Relaxed structures: ZrNBr on HgI2

In the stack, the two sheets are strained by up to about 3% to share a cell.

The stack (Br36Hg11I22N36Zr36), relaxed in r2SCAN+rVV10:
141
Lattice="9.6941 0 0 -4.0146 21.4569 0 0 0 27.7869" pbc="T T F"
I 7.749 0.976 6.997
I 3.858 2.926 6.997
I -0.031 4.876 6.997
I 5.774 6.826 6.997
I 1.884 8.777 6.997
I -2.006 10.728 6.996
I 3.798 12.679 6.996
I -0.092 14.629 6.995
I 5.71 16.58 6.995
I 1.82 18.531 6.997
I -2.07 20.482 6.997
Hg 0.001 0.002 8.795
Hg 5.805 1.953 8.795
Hg 1.913 3.902 8.798
Hg 7.719 5.852 8.799
Hg 3.829 7.8 8.798
Hg -0.063 9.751 8.795
Hg 5.743 11.705 8.794
Hg 1.852 13.656 8.795
Hg -2.038 15.603 8.795
Hg 3.768 17.553 8.795
Hg -0.125 19.505 8.794
I 4.842 0.003 10.598
I 0.958 1.952 10.607
I 6.762 3.901 10.606
I 2.869 5.851 10.607
I -1.018 7.8 10.606
I 4.792 9.752 10.596
I 0.9 11.707 10.59
I 6.7 13.66 10.599
I 2.81 15.603 10.605
I -1.082 17.549 10.594
I 4.717 19.505 10.589
Br 2.391 0.566 14.23
Br 8.627 1.758 14.228
Br 5.171 2.949 14.228
Br 1.719 4.143 14.228
Br 7.962 5.337 14.228
Br 4.508 6.529 14.229
Br 1.054 7.721 14.229
Br 7.288 8.914 14.233
Br 3.829 10.106 14.243
Br 6.621 12.481 14.239
Br 3.167 13.677 14.226
Br -0.287 14.872 14.223
Br 5.953 16.065 14.223
Br 2.497 17.26 14.23
Br -0.955 18.455 14.245
Br 1.834 20.829 14.241
Br 0.378 11.292 14.25
Br 5.289 19.642 14.252
Zr 4.469 0.964 16.21
Zr 1.015 2.155 16.209
Zr 7.253 3.348 16.208
Zr 3.8 4.541 16.209
Zr 0.346 5.732 16.209
Zr 6.584 6.925 16.208
Zr 3.13 8.117 16.21
Zr -0.323 9.307 16.211
Zr 5.915 10.5 16.211
Zr 2.462 11.693 16.212
Zr -0.992 12.883 16.211
Zr 5.246 14.077 16.209
Zr 1.792 15.269 16.208
Zr -1.661 16.46 16.21
Zr 4.577 17.653 16.21
Zr 1.123 18.846 16.211
Zr -2.33 20.037 16.212
Zr 3.908 21.229 16.211
N 0.305 0.173 16.647
N 6.544 1.365 16.645
N 3.091 2.555 16.645
N -0.365 3.747 16.645
N 5.875 4.939 16.644
N 2.422 6.131 16.645
N -1.033 7.322 16.646
N 5.206 8.515 16.646
N 1.752 9.707 16.648
N -1.703 10.899 16.648
N 4.537 12.093 16.646
N 1.084 13.285 16.646
N -2.372 14.476 16.645
N 3.867 15.667 16.644
N 0.415 16.858 16.645
N -3.04 18.049 16.647
N 3.199 19.243 16.647
N -0.254 20.437 16.647
N 4.474 0.964 18.371
N 1.021 2.156 18.371
N 7.259 3.348 18.37
N 3.806 4.54 18.37
N 0.352 5.732 18.37
N 6.59 6.924 18.37
N 3.136 8.116 18.371
N -0.318 9.308 18.371
N 5.92 10.5 18.371
N 2.467 11.692 18.371
N -0.987 12.884 18.371
N 5.252 14.077 18.37
N 1.798 15.269 18.37
N -1.655 16.46 18.371
N 4.583 17.652 18.37
N 1.129 18.844 18.371
N -2.325 20.036 18.371
N 3.913 21.229 18.371
Zr 0.31 0.171 18.806
Zr 6.549 1.364 18.807
Zr 3.096 2.556 18.806
Zr -0.359 3.747 18.805
Zr 5.88 4.939 18.806
Zr 2.427 6.132 18.806
Zr -1.029 7.323 18.806
Zr 5.211 8.515 18.807
Zr 1.757 9.708 18.807
Zr -1.698 10.899 18.806
Zr 4.542 12.092 18.807
Zr 1.089 13.285 18.807
Zr -2.367 14.476 18.806
Zr 3.872 15.668 18.806
Zr 0.419 16.86 18.806
Zr -3.036 18.051 18.806
Zr 3.204 19.244 18.807
Zr -0.25 20.437 18.807
Br 2.392 0.568 20.783
Br 8.631 1.758 20.783
Br 5.176 2.951 20.782
Br 1.723 4.144 20.783
Br 7.962 5.334 20.783
Br 4.507 6.527 20.782
Br 1.054 7.72 20.783
Br 7.293 8.911 20.783
Br 3.838 10.104 20.782
Br 0.385 11.296 20.783
Br 6.624 12.487 20.783
Br 3.169 13.68 20.782
Br -0.284 14.872 20.783
Br 5.954 16.063 20.783
Br 2.5 17.256 20.782
Br -0.953 18.448 20.783
Br 5.285 19.639 20.783
Br 1.831 20.832 20.782
